Relaxed structures from a DFT study of the aqueous cleavage of the Si-O bond of Si(CH3)3-OH (a cluster model of a low-k organosilicate) by HF; 3 further explicit waters

They can include metastable forms and fragments. Learned potentials proposed many of the starting structures.

The reactants' complex (3 C, 1 F, 17 H, 4 O and 1 Si atoms, singlet), relaxed in B3LYP-D4 in a continuum of water:
26
pbc="F F F"
C -2.101 -0.959 -1.58
Si -0.63 0.115 -1.191
C 0.928 -0.904 -1.033
C -0.398 1.463 -2.461
O -0.982 0.819 0.297
F 2.543 0.613 2.525
O 1.399 -1.497 2.596
O 0.961 2.453 1.26
O -1.179 -0.924 2.362
H -1.956 -1.483 -2.539
H -3.024 -0.36 -1.655
H -2.25 -1.722 -0.797
H 1.773 -0.282 -0.694
H 1.202 -1.348 -2.005
H 0.793 -1.724 -0.309
H -0.174 1.03 -3.45
H 0.44 2.125 -2.185
H -1.305 2.082 -2.556
H -0.298 1.45 0.644
H -1.183 -0.288 1.598
H 1.651 -2.033 1.826
H 0.412 -1.334 2.5
H 1.469 2.843 0.531
H 1.584 1.835 1.7
H 2.054 -0.298 2.543
H -1.727 -1.671 2.074

The products' complex (3 C, 1 F, 17 H, 4 O and 1 Si atoms, singlet), relaxed in B3LYP-D4 in a continuum of water:
26
pbc="F F F"
C -2.205 -1.109 0.831
Si -0.419 -1.159 1.334
C -0.068 -2.437 2.633
C 0.729 -1.264 -0.119
O -1.333 2.023 -1.715
F -0.109 0.308 2.056
O 2.506 1.8 -1.102
O 0.826 1.169 -3.188
O 0.349 2.588 0.407
H -2.864 -0.967 1.703
H -2.391 -0.293 0.115
H -2.483 -2.059 0.343
H -0.718 -2.299 3.512
H -0.254 -3.446 2.226
H 0.982 -2.391 2.964
H 1.78 -1.15 0.193
H 0.5 -0.484 -0.862
H 0.623 -2.246 -0.61
H -0.622 1.684 -2.315
H -1.894 1.255 -1.53
H 1.782 2.081 -0.485
H 2.856 0.981 -0.72
H 1.51 1.386 -2.505
H 1.039 1.728 -3.95
H 0.2 1.896 1.075
H -0.323 2.404 -0.294
